Relaxed structures: amorphous Zr0.8La0.2O1.16N0.5 on 4H-SiC

The learned potential PET-MAD made the insulator by melting and quenching. DFT then relaxed each cell, the stacks only partly.

A periodic stack with two interfaces, and hydrogen caps where the channel is cut (C120H24La7N21O49Si120Zr29), relaxed in r2SCAN:
370
Lattice="9.2284 5.328 0 -9.2284 5.328 0 0 0 44.3823" pbc="T T T"
Si -3.032 5.297 0.02
Si -1.521 7.953 0.026
Si 1.545 7.976 -0.002
Si 0.015 5.313 0.079
C -3.074 1.787 0.611
C 0.025 1.761 0.623
C -4.617 4.42 0.591
C 1.556 4.414 0.627
C 4.611 4.446 0.628
C -6.145 7.095 0.594
C -3.071 7.09 0.629
C 3.074 7.087 0.604
C -1.542 9.756 0.599
C 1.543 9.764 0.58
C -1.512 4.419 0.667
C 0.024 7.102 0.656
Si -3.077 1.781 2.501
Si 0.005 1.775 2.51
Si -7.689 4.44 2.5
Si -4.615 4.435 2.499
Si -1.535 4.434 2.526
Si 1.544 4.43 2.516
Si 4.613 4.44 2.509
Si 7.689 4.438 2.501
Si -6.152 7.101 2.498
Si -3.077 7.101 2.511
Si 0.005 7.106 2.528
Si 3.078 7.099 2.51
C -1.538 0.888 3.142
C 1.538 0.888 3.142
C -6.152 3.552 3.142
C -3.076 3.552 3.142
C 0 3.552 3.142
C 3.076 3.552 3.142
C 6.152 3.552 3.142
C -4.614 6.216 3.142
C -1.538 6.216 3.142
C 1.538 6.216 3.142
C 4.614 6.216 3.142
C 0 8.88 3.142
Si -1.538 0.888 5.036
Si 1.538 0.888 5.036
Si -6.152 3.552 5.036
Si -3.076 3.552 5.036
Si 0 3.552 5.036
Si 3.076 3.552 5.036
Si 6.152 3.552 5.036
Si -4.614 6.216 5.036
Si -1.538 6.216 5.036
Si 1.538 6.216 5.036
Si 4.614 6.216 5.036
Si 0 8.88 5.036
C -3.076 1.776 5.666
C 0 1.776 5.666
C 3.076 1.776 5.666
C -7.69 4.44 5.666
C -4.614 4.44 5.666
C -1.538 4.44 5.666
C 1.538 4.44 5.666
C 4.614 4.44 5.666
C 7.69 4.44 5.666
C -3.076 7.104 5.666
C 0 7.104 5.666
C 3.076 7.104 5.666
Si -3.076 1.776 7.554
Si 0 1.776 7.554
Si 3.076 1.776 7.554
Si -7.69 4.44 7.554
Si -4.614 4.44 7.554
Si -1.538 4.44 7.554
Si 1.538 4.44 7.554
Si 4.614 4.44 7.554
Si 7.69 4.44 7.554
Si -3.076 7.104 7.554
Si 0 7.104 7.554
Si 3.076 7.104 7.554
C 0 0 8.178
C -4.614 2.664 8.178
C -1.538 2.664 8.178
C 1.538 2.664 8.178
C 4.614 2.664 8.178
C -6.152 5.328 8.178
C -3.076 5.328 8.178
C 0 5.328 8.178
C 3.076 5.328 8.178
C 6.152 5.328 8.178
C -1.538 7.992 8.178
C 1.538 7.992 8.178
Si 0 0 10.071
Si -4.614 2.664 10.071
Si -1.538 2.664 10.071
Si 1.538 2.664 10.071
Si 4.614 2.664 10.071
Si -6.152 5.328 10.071
Si -3.076 5.328 10.071
Si 0 5.328 10.071
Si 3.076 5.328 10.071
Si 6.152 5.328 10.071
Si -1.538 7.992 10.071
Si 1.538 7.992 10.071
C -3.076 1.776 10.702
C 0 1.776 10.702
C 3.076 1.776 10.702
C -7.69 4.44 10.702
C -4.614 4.44 10.702
C -1.538 4.44 10.702
C 1.538 4.44 10.702
C 4.614 4.44 10.702
C 7.69 4.44 10.702
C -3.076 7.104 10.702
C 0 7.104 10.702
C 3.076 7.104 10.702
H -3.076 1.776 11.772
H 0 1.776 11.772
H 3.076 1.776 11.772
H -7.69 4.44 11.772
H -4.614 4.44 11.772
H -1.538 4.44 11.772
H 1.538 4.44 11.772
H 4.614 4.44 11.772
H 7.69 4.44 11.772
H -3.076 7.104 11.772
H 0 7.104 11.772
H 3.076 7.104 11.772
H -3.076 1.776 15.632
H 0 1.776 15.632
H 3.076 1.776 15.632
H -7.69 4.44 15.632
H -4.614 4.44 15.632
H -1.538 4.44 15.632
H 1.538 4.44 15.632
H 4.614 4.44 15.632
H 7.69 4.44 15.632
H -3.076 7.104 15.632
H 0 7.104 15.632
H 3.076 7.104 15.632
C -3.076 1.776 16.702
C 0 1.776 16.702
C 3.076 1.776 16.702
C -7.69 4.44 16.702
C -4.614 4.44 16.702
C -1.538 4.44 16.702
C 1.538 4.44 16.702
C 4.614 4.44 16.702
C 7.69 4.44 16.702
C -3.076 7.104 16.702
C 0 7.104 16.702
C 3.076 7.104 16.702
Si 0 0 17.333
Si -4.614 2.664 17.333
Si -1.538 2.664 17.333
Si 1.538 2.664 17.333
Si 4.614 2.664 17.333
Si -6.152 5.328 17.333
Si -3.076 5.328 17.333
Si 0 5.328 17.333
Si 3.076 5.328 17.333
Si 6.152 5.328 17.333
Si -1.538 7.992 17.333
Si 1.538 7.992 17.333
C 0 0 19.227
C -4.614 2.664 19.227
C -1.538 2.664 19.227
C 1.538 2.664 19.227
C 4.614 2.664 19.227
C -6.152 5.328 19.227
C -3.076 5.328 19.227
C 0 5.328 19.227
C 3.076 5.328 19.227
C 6.152 5.328 19.227
C -1.538 7.992 19.227
C 1.538 7.992 19.227
Si -3.076 1.776 19.85
Si 0 1.776 19.85
Si 3.076 1.776 19.85
Si -7.69 4.44 19.85
Si -4.614 4.44 19.85
Si -1.538 4.44 19.85
Si 1.538 4.44 19.85
Si 4.614 4.44 19.85
Si 7.69 4.44 19.85
Si -3.076 7.104 19.85
Si 0 7.104 19.85
Si 3.076 7.104 19.85
C -3.076 1.776 21.738
C 0 1.776 21.738
C 3.076 1.776 21.738
C -7.69 4.44 21.738
C -4.614 4.44 21.738
C -1.538 4.44 21.738
C 1.538 4.44 21.738
C 4.614 4.44 21.738
C 7.69 4.44 21.738
C -3.076 7.104 21.738
C 0 7.104 21.738
C 3.076 7.104 21.738
Si -1.538 0.888 22.368
Si 1.538 0.888 22.368
Si -6.152 3.552 22.368
Si -3.076 3.552 22.368
Si 0 3.552 22.368
Si 3.076 3.552 22.368
Si 6.152 3.552 22.368
Si -4.614 6.216 22.368
Si -1.538 6.216 22.368
Si 1.538 6.216 22.368
Si 4.614 6.216 22.368
Si 0 8.88 22.368
C -1.538 0.888 24.262
C 1.538 0.888 24.262
C -6.152 3.552 24.262
C -3.076 3.552 24.262
C 0 3.552 24.262
C 3.076 3.552 24.262
C 6.152 3.552 24.262
C -4.614 6.216 24.262
C -1.538 6.216 24.262
C 1.538 6.216 24.262
C 4.614 6.216 24.262
C 0 8.88 24.262
Si -7.678 4.442 24.836
Si -0.005 1.79 24.86
Si 3.079 1.783 24.898
Si -4.612 4.44 24.906
Si -1.545 4.44 24.919
Si 1.544 4.436 24.91
Si 4.618 4.447 24.918
Si 7.678 4.438 24.866
Si -3.081 7.096 24.878
Si -0.002 7.093 24.886
Si 3.072 7.101 24.924
Si 6.144 7.106 24.931
C -7.681 4.468 26.727
C -3.095 7.101 26.726
C -3.092 1.785 26.837
C -0.032 1.802 26.798
C 3.064 1.786 26.767
C -4.628 4.438 26.789
C -1.548 4.447 26.819
C 1.538 4.425 26.8
C 7.671 4.443 26.843
C 4.632 4.452 26.801
C -0.013 7.105 26.753
C 3.045 7.114 26.84
Si 0.004 0.015 27.011
Si 1.546 2.643 27.441
Si -3.106 5.348 27.415
Si 0.01 5.337 27.425
Si 3.083 5.303 27.433
Si -6.145 5.356 27.416
Si -1.57 7.944 27.351
Si -4.614 7.987 27.417
Si 1.481 8.039 27.4
Si -4.637 2.681 27.466
Si -1.585 2.688 27.503
Si 6.121 5.361 27.57
O -6.165 5.372 29.019
O -3.152 5.465 29.044
O -1.633 7.915 28.98
O 1.322 8.293 28.982
O 1.372 2.55 29.067
O -4.584 2.653 29.112
O 3.141 5.227 29.068
N -4.604 7.943 29.104
O -1.557 2.69 29.156
N 0.05 5.369 29.152
N 6.179 5.383 29.306
Zr 0.274 3.765 30.277
Zr -1.573 6.289 30.35
Zr 4.552 4.183 30.383
Zr -4.924 6.298 30.378
La -0.937 9.663 30.365
Zr 5.903 7.227 30.506
La 2.062 6.847 30.566
N -0.227 7.572 31.306
O 4.366 6.125 31.382
O -1.184 4.451 31.539
O 1.687 4.56 31.499
O -1.565 1.311 31.641
N -3.219 6.188 31.591
N 3.85 2.621 31.748
O -6.293 5.011 31.797
N 6.406 4.05 32.034
O -3.905 3.319 32.264
La 1.467 1.172 32.614
Zr -3.594 7.711 32.973
Zr -2.457 4.772 33.126
Zr 7.097 5.566 33.259
Zr -0.06 7.927 33.348
Zr -5.511 3.947 33.382
La 3.091 4.706 33.443
N -0.226 10.051 33.407
O 2.017 7.377 33.534
O -4.348 5.456 34.009
N -1.707 6.681 33.993
O 1.454 2.823 34.252
O 5.402 6.026 34.321
O 4.458 3.228 34.44
O -7.017 5.218 34.505
N -2.022 3.45 34.715
O 3.963 8.204 35.194
Zr -0.169 3.085 35.515
N 0.169 8.189 35.462
Zr 0.412 10.287 35.597
N -1.186 1.053 35.656
Zr -3.316 2.066 35.69
La -5.636 6.849 35.717
O 0.269 5.097 35.895
Zr 2.144 7.499 35.907
Zr -1.218 6.699 36.077
O -3.083 7.4 36.618
O 1.219 1.286 36.902
O 3.07 6.137 37.087
O 2.206 9.06 37.218
O 6.061 6.061 37.432
O -3.658 3.296 37.469
O -0.628 3.072 37.592
O 3.147 3.459 37.599
O 0.453 7.06 37.684
O -0.436 9.826 37.67
Zr -1.131 1 37.885
N -5.261 5.946 37.898
O -1.797 5.726 38.042
Zr 4.478 4.917 38.154
La 1.109 4.941 38.28
Zr -5.263 4.04 38.469
Zr -3.522 6.991 38.565
Zr 2.281 1.744 38.811
Zr -2.176 3.926 38.797
Zr 0.756 8.617 38.789
O 5.882 3.72 38.924
O -1.754 1.923 39.764
N 0.893 0.596 39.982
N 1.461 3.293 40.022
N -3.844 4.429 39.985
O 3.706 5.384 40.032
N 2.587 8.657 40.044
N -5.328 7.402 40.108
O 1.043 6.336 40.38
O -1.086 4.354 40.531
O -2.601 6.971 40.51
O -0.217 8.675 40.571
Zr -0.033 2.319 41.104
La 6.823 4.064 41.173
Zr 2.759 6.941 41.246
Zr 3.035 3.585 41.357
Zr -0.8 6.32 41.38
Zr -7.809 4.595 41.456
Zr -4.41 6.313 41.573
Zr -3.008 3.419 41.714
N 4.582 2.696 42.644
O -6.142 5.332 42.647
O 0.013 0.037 42.713
N -1.409 2.607 42.661
O 1.569 2.674 42.669
N -2.977 5.177 42.69
O 3.009 5.333 42.703
O 4.542 7.913 42.653
O 1.632 8.007 42.7
O 0.067 5.386 42.846
O 6.083 5.375 42.757
O -1.448 7.829 42.775
Si -6.139 5.325 44.349
Si 4.602 7.959 44.35
Si -1.499 2.647 44.358
Si 1.545 2.65 44.351
Si 4.631 2.679 44.361
Si 3.074 5.31 44.376
Si 6.138 5.342 44.366
Si 9.211 5.331 44.376

A periodic stack with two interfaces, and hydrogen caps where the channel is cut (C120H24La7N21O49Si120Zr29), relaxed in r2SCAN:
370
Lattice="9.2284 5.328 0 -9.2284 5.328 0 0 0 44.3963" pbc="T T T"
Si 1.539 2.686 0.013
Si 4.606 2.706 0.004
Si 6.174 5.33 0.002
Si 0.032 0.03 0.07
Si -6.096 5.377 0.066
Si -3.038 5.378 0.099
Si -1.51 8.019 0.067
C 3.1 7.116 0.503
C -3.072 1.78 0.596
C 0.019 1.794 0.647
C 3.088 1.813 0.639
C -1.519 4.44 0.63
C -7.651 4.465 0.613
C 1.545 4.459 0.605
C 4.619 4.468 0.604
C 0.038 7.125 0.587
C -4.586 4.466 0.65
C 7.72 4.464 0.651
C -3.071 7.163 0.652
Si -3.08 1.778 2.493
Si 0.002 1.781 2.524
Si 3.079 1.784 2.526
Si -7.683 4.438 2.516
Si -4.61 4.437 2.523
Si -1.531 4.434 2.513
Si 1.539 4.446 2.499
Si 4.612 4.448 2.503
Si 7.694 4.445 2.531
Si -3.079 7.118 2.532
Si 0.013 7.105 2.497
Si 3.081 7.103 2.458
C -1.538 0.888 3.142
C 1.538 0.888 3.142
C -6.152 3.552 3.142
C -3.076 3.552 3.142
C 0 3.552 3.142
C 3.076 3.552 3.142
C 6.152 3.552 3.142
C -4.614 6.216 3.142
C -1.538 6.216 3.142
C 1.538 6.216 3.142
C 4.614 6.216 3.142
C 0 8.88 3.142
Si -1.538 0.888 5.036
Si 1.538 0.888 5.036
Si -6.152 3.552 5.036
Si -3.076 3.552 5.036
Si 0 3.552 5.036
Si 3.076 3.552 5.036
Si 6.152 3.552 5.036
Si -4.614 6.216 5.036
Si -1.538 6.216 5.036
Si 1.538 6.216 5.036
Si 4.614 6.216 5.036
Si 0 8.88 5.036
C -3.076 1.776 5.666
C 0 1.776 5.666
C 3.076 1.776 5.666
C -7.69 4.44 5.666
C -4.614 4.44 5.666
C -1.538 4.44 5.666
C 1.538 4.44 5.666
C 4.614 4.44 5.666
C 7.69 4.44 5.666
C -3.076 7.104 5.666
C 0 7.104 5.666
C 3.076 7.104 5.666
Si -3.076 1.776 7.554
Si 0 1.776 7.554
Si 3.076 1.776 7.554
Si -7.69 4.44 7.554
Si -4.614 4.44 7.554
Si -1.538 4.44 7.554
Si 1.538 4.44 7.554
Si 4.614 4.44 7.554
Si 7.69 4.44 7.554
Si -3.076 7.104 7.554
Si 0 7.104 7.554
Si 3.076 7.104 7.554
C 0 0 8.178
C -4.614 2.664 8.178
C -1.538 2.664 8.178
C 1.538 2.664 8.178
C 4.614 2.664 8.178
C -6.152 5.328 8.178
C -3.076 5.328 8.178
C 0 5.328 8.178
C 3.076 5.328 8.178
C 6.152 5.328 8.178
C -1.538 7.992 8.178
C 1.538 7.992 8.178
Si 0 0 10.071
Si -4.614 2.664 10.071
Si -1.538 2.664 10.071
Si 1.538 2.664 10.071
Si 4.614 2.664 10.071
Si -6.152 5.328 10.071
Si -3.076 5.328 10.071
Si 0 5.328 10.071
Si 3.076 5.328 10.071
Si 6.152 5.328 10.071
Si -1.538 7.992 10.071
Si 1.538 7.992 10.071
C -3.076 1.776 10.702
C 0 1.776 10.702
C 3.076 1.776 10.702
C -7.69 4.44 10.702
C -4.614 4.44 10.702
C -1.538 4.44 10.702
C 1.538 4.44 10.702
C 4.614 4.44 10.702
C 7.69 4.44 10.702
C -3.076 7.104 10.702
C 0 7.104 10.702
C 3.076 7.104 10.702
H -3.076 1.776 11.772
H 0 1.776 11.772
H 3.076 1.776 11.772
H -7.69 4.44 11.772
H -4.614 4.44 11.772
H -1.538 4.44 11.772
H 1.538 4.44 11.772
H 4.614 4.44 11.772
H 7.69 4.44 11.772
H -3.076 7.104 11.772
H 0 7.104 11.772
H 3.076 7.104 11.772
H -3.076 1.776 15.632
H 0 1.776 15.632
H 3.076 1.776 15.632
H -7.69 4.44 15.632
H -4.614 4.44 15.632
H -1.538 4.44 15.632
H 1.538 4.44 15.632
H 4.614 4.44 15.632
H 7.69 4.44 15.632
H -3.076 7.104 15.632
H 0 7.104 15.632
H 3.076 7.104 15.632
C -3.076 1.776 16.702
C 0 1.776 16.702
C 3.076 1.776 16.702
C -7.69 4.44 16.702
C -4.614 4.44 16.702
C -1.538 4.44 16.702
C 1.538 4.44 16.702
C 4.614 4.44 16.702
C 7.69 4.44 16.702
C -3.076 7.104 16.702
C 0 7.104 16.702
C 3.076 7.104 16.702
Si 0 0 17.333
Si -4.614 2.664 17.333
Si -1.538 2.664 17.333
Si 1.538 2.664 17.333
Si 4.614 2.664 17.333
Si -6.152 5.328 17.333
Si -3.076 5.328 17.333
Si 0 5.328 17.333
Si 3.076 5.328 17.333
Si 6.152 5.328 17.333
Si -1.538 7.992 17.333
Si 1.538 7.992 17.333
C 0 0 19.227
C -4.614 2.664 19.227
C -1.538 2.664 19.227
C 1.538 2.664 19.227
C 4.614 2.664 19.227
C -6.152 5.328 19.227
C -3.076 5.328 19.227
C 0 5.328 19.227
C 3.076 5.328 19.227
C 6.152 5.328 19.227
C -1.538 7.992 19.227
C 1.538 7.992 19.227
Si -3.076 1.776 19.85
Si 0 1.776 19.85
Si 3.076 1.776 19.85
Si -7.69 4.44 19.85
Si -4.614 4.44 19.85
Si -1.538 4.44 19.85
Si 1.538 4.44 19.85
Si 4.614 4.44 19.85
Si 7.69 4.44 19.85
Si -3.076 7.104 19.85
Si 0 7.104 19.85
Si 3.076 7.104 19.85
C -3.076 1.776 21.738
C 0 1.776 21.738
C 3.076 1.776 21.738
C -7.69 4.44 21.738
C -4.614 4.44 21.738
C -1.538 4.44 21.738
C 1.538 4.44 21.738
C 4.614 4.44 21.738
C 7.69 4.44 21.738
C -3.076 7.104 21.738
C 0 7.104 21.738
C 3.076 7.104 21.738
Si -1.538 0.888 22.369
Si 1.538 0.888 22.369
Si -6.152 3.552 22.369
Si -3.076 3.552 22.369
Si 0 3.552 22.369
Si 3.076 3.552 22.369
Si 6.152 3.552 22.369
Si -4.614 6.216 22.369
Si -1.538 6.216 22.369
Si 1.538 6.216 22.369
Si 4.614 6.216 22.369
Si 0 8.88 22.369
C -1.538 0.888 24.262
C 1.538 0.888 24.262
C -6.152 3.552 24.262
C -3.076 3.552 24.262
C 0 3.552 24.262
C 3.076 3.552 24.262
C 6.152 3.552 24.262
C -4.614 6.216 24.262
C -1.538 6.216 24.262
C 1.538 6.216 24.262
C 4.614 6.216 24.262
C 0 8.88 24.262
Si -0.007 1.766 24.896
Si 3.073 1.777 24.905
Si -7.685 4.441 24.888
Si -4.616 4.443 24.883
Si -1.544 4.428 24.894
Si 1.539 4.43 24.883
Si 4.61 4.44 24.912
Si -3.079 7.098 24.9
Si -0.002 7.102 24.882
Si 3.07 7.09 24.877
Si 6.151 7.1 24.911
Si -1.546 9.762 24.91
C 3.041 7.057 26.748
C -0.026 1.724 26.793
C 3.051 1.774 26.806
C -4.627 4.43 26.75
C -1.552 4.396 26.801
C 1.511 4.394 26.759
C 4.589 4.43 26.806
C -3.094 7.065 26.788
C -0.008 7.083 26.775
C 6.128 7.094 26.816
C -1.563 9.735 26.819
C 1.548 9.757 26.795
Si -0.011 5.287 27.33
Si 1.547 7.972 27.334
Si 1.491 2.629 27.417
Si -6.129 5.333 27.435
Si -3.089 5.279 27.406
Si -1.57 7.936 27.445
Si -4.626 7.978 27.432
Si 4.547 7.981 27.355
Si -0.011 10.597 27.389
Si -1.551 2.618 27.457
Si 3.018 5.29 27.453
Si 6.114 5.317 27.484
O 4.323 8.041 28.945
O 0.033 5.298 28.986
O 1.536 8.032 29.026
O -1.493 2.518 29.118
O 1.278 2.62 29.07
O -3.132 5.214 29.065
O 0.037 10.497 29.088
N 2.862 5.193 29.168
N 6.102 5.305 29.209
N -6.023 5.389 29.175
N -4.592 7.936 29.156
N -1.512 7.853 29.166
Zr 0.109 7.047 30.105
Zr 4.37 4.431 30.244
Zr -4.428 6.265 30.153
Zr -1.749 9.559 30.311
Zr -0.078 1.472 30.422
Zr -7.123 4.239 30.406
Zr 1.321 4.313 30.418
La -3.531 2.403 30.55
O 0.028 8.709 31.44
N 2.955 3.702 31.603
N -7.844 5.747 31.624
O 0.436 2.907 31.748
O -5.835 3.495 31.73
N 0.555 5.806 31.703
N 7.683 6.081 31.68
O -2.988 8.868 31.713
O 4.622 5.968 31.794
O -4.953 6.317 32.244
O -3.188 4.125 32.274
Zr 2.433 2.001 32.602
Zr 6.084 5.219 33.048
Zr -4.95 4.475 33.263
La -1.298 3.07 33.359
La 2.614 5.478 33.398
La -1.049 7.034 33.433
Zr 0.511 10.093 33.44
O 4.558 4.434 34.12
O -6.819 5.475 34.09
O 1.984 3.079 34.28
N 0.732 8.264 34.272
N 6.397 6.841 34.353
O 3.439 7.505 34.472
O -1.718 9.655 34.451
O -0.753 4.885 34.644
O 0.002 1.108 34.84
O -3.821 4.161 34.962
O -2.569 6.737 35.215
Zr 4.947 7.571 35.733
La 5.222 3.04 35.828
Zr 7.493 5.874 35.833
Zr 1.659 1.957 35.97
Zr -2.127 4.986 36.121
Zr 1.709 7.836 36.071
O -5.721 6.977 36.521
O 5.362 5.631 36.628
O 1.81 5.943 36.628
O -2.233 2.789 36.709
O 3.432 8.502 36.931
O 1.092 3.22 37.502
O -8.007 5.946 37.503
O 0.504 8.466 37.522
O -3.599 4.965 37.784
O 7.652 5.533 37.843
N -0.99 5.391 37.886
N -2.889 8.378 38.03
La -5.884 5.103 38.15
Zr 0.929 5.222 38.311
Zr 5.527 4.965 38.677
Zr -2.591 3.047 38.771
Zr -0.906 9.147 38.776
Zr -2.585 6.439 39.017
Zr 0.741 1.845 39.098
O 5.195 7.076 39.164
N -1.1 2.167 39.934
O 3.972 4.418 39.989
O 1.358 6.477 39.975
O 1.083 3.77 40.133
O 0.268 10.418 40.145
N -1.325 7.578 40.204
O 2.334 1.441 40.295
N -2.561 4.468 40.3
N 6.769 4.709 40.272
O -5.93 4.081 40.363
O -4.044 6.868 40.451
La 3.578 6.86 41.036
Zr 2.85 3.237 41.316
Zr -0.833 3.844 41.359
Zr -2.977 8.419 41.434
Zr -7.464 4.763 41.541
Zr 7.81 6.037 41.494
Zr -4.199 4.689 41.586
Zr 0.139 7.021 41.569
N 1.559 8.219 42.516
N -4.495 2.921 42.575
O 3.051 5.14 42.638
N -0.052 5.33 42.625
N -1.463 2.486 42.667
O 4.527 2.788 42.724
O 1.583 2.689 42.766
O 6.295 5.176 42.753
O -9.135 5.371 42.79
O -6.024 5.466 42.792
O -1.484 8.037 42.801
O -3.007 5.544 42.883
Si -4.564 2.716 44.273
Si 0.003 5.33 44.345
Si 3.074 5.311 44.299
Si 1.577 8.042 44.289
Si -1.528 2.651 44.373
